Relaxed crystal structures

Re3Ru (Imm2), relaxed in r2SCAN:
{"group": "Imm2", "cell": {"a": 2.736, "b": 8.791, "c": 4.778}, "sites": [["Re", "2a", 0, 0, 0], ["Re", "4d", 0, 0.2484, 0.3268], ["Ru", "2b", 0, 0.5, 0.9931]]}

LiZn3 (Imm2), relaxed in r2SCAN:
{"group": "Imm2", "cell": {"a": 2.694, "b": 8.73, "c": 4.754}, "sites": [["Zn", "2a", 0, 0, 0], ["Zn", "4d", 0, 0.2556, 0.3219], ["Li", "2b", 0, 0.5, 0.9918]]}

Li2PdPt (Imm2), relaxed in r2SCAN:
{"group": "Imm2", "cell": {"a": 2.748, "b": 8.31, "c": 4.78}, "sites": [["Pt", "2a", 0, 0, 0], ["Li", "4d", 0, 0.2508, 0.332], ["Pd", "2b", 0, 0.5, -0.0006]]}

Li2PtAu (Imm2), relaxed in r2SCAN:
{"group": "Imm2", "cell": {"a": 3.014, "b": 8.288, "c": 4.644}, "sites": [["Pt", "2a", 0, 0, 0], ["Li", "4d", 0, 0.2525, 0.3849], ["Au", "2b", 0, 0.5, -0.0013]]}

Li2IrAu (Imm2), relaxed in r2SCAN:
{"group": "Imm2", "cell": {"a": 2.686, "b": 8.593, "c": 4.905}, "sites": [["Ir", "2a", 0, 0, 0], ["Li", "4d", 0, 0.2515, 0.3128], ["Au", "2b", 0, 0.5, -0.0015]]}

Li2IrPt (Imm2), relaxed in r2SCAN:
{"group": "Imm2", "cell": {"a": 2.647, "b": 8.549, "c": 4.738}, "sites": [["Pt", "2a", 0, 0, 0], ["Li", "4d", 0, 0.2513, 0.3198], ["Ir", "2b", 0, 0.5, -0.0003]]}

NaLiPt2 (Imm2), relaxed in r2SCAN:
{"group": "Imm2", "cell": {"a": 2.79, "b": 9.144, "c": 4.753}, "sites": [["Li", "2a", 0, 0, 0], ["Pt", "4d", 0, 0.2602, 0.3837], ["Na", "2b", 0, 0.5, -0.0033]]}

Mg2RhIr (Imm2), relaxed in PBE:
{"group": "Imm2", "cell": {"a": 2.878, "b": 8.49, "c": 5.111}, "sites": [["Rh", "2a", 0, 0, 0], ["Mg", "4d", 0, 0.2617, 0.3037], ["Ir", "2b", 0, 0.5, -0.0477]]}

Li2PdCu (Immm), relaxed in r2SCAN:
{"group": "Immm", "cell": {"a": 2.987, "b": 4.244, "c": 8.255}, "sites": [["Li", "4i", 0, 0, 0.2547], ["Pd", "2b", 0, 0.5, 0.5], ["Cu", "2d", 0.5, 0, 0.5]]}

LiMgPt2 (Imm2), relaxed in r2SCAN:
{"group": "Imm2", "cell": {"a": 2.882, "b": 8.417, "c": 4.863}, "sites": [["Li", "2a", 0, 0, 0], ["Pt", "4d", 0, 0.2499, 0.3431], ["Mg", "2b", 0, 0.5, -0.0044]]}

NaLiPd2 (Imm2), relaxed in r2SCAN:
{"group": "Imm2", "cell": {"a": 2.882, "b": 8.979, "c": 4.784}, "sites": [["Li", "2a", 0, 0, 0], ["Pd", "4d", 0, 0.2642, 0.4079], ["Na", "2b", 0, 0.5, -0.0048]]}

Li2PdAg (I4/mmm), relaxed in PBE:
{"group": "I4/mmm", "cell": {"a": 4.094, "c": 7.027}, "sites": [["Li", "4d", 0, 0.5, 0.25], ["Pd", "2a", 0, 0, 0], ["Ag", "2b", 0, 0, 0.5]]}
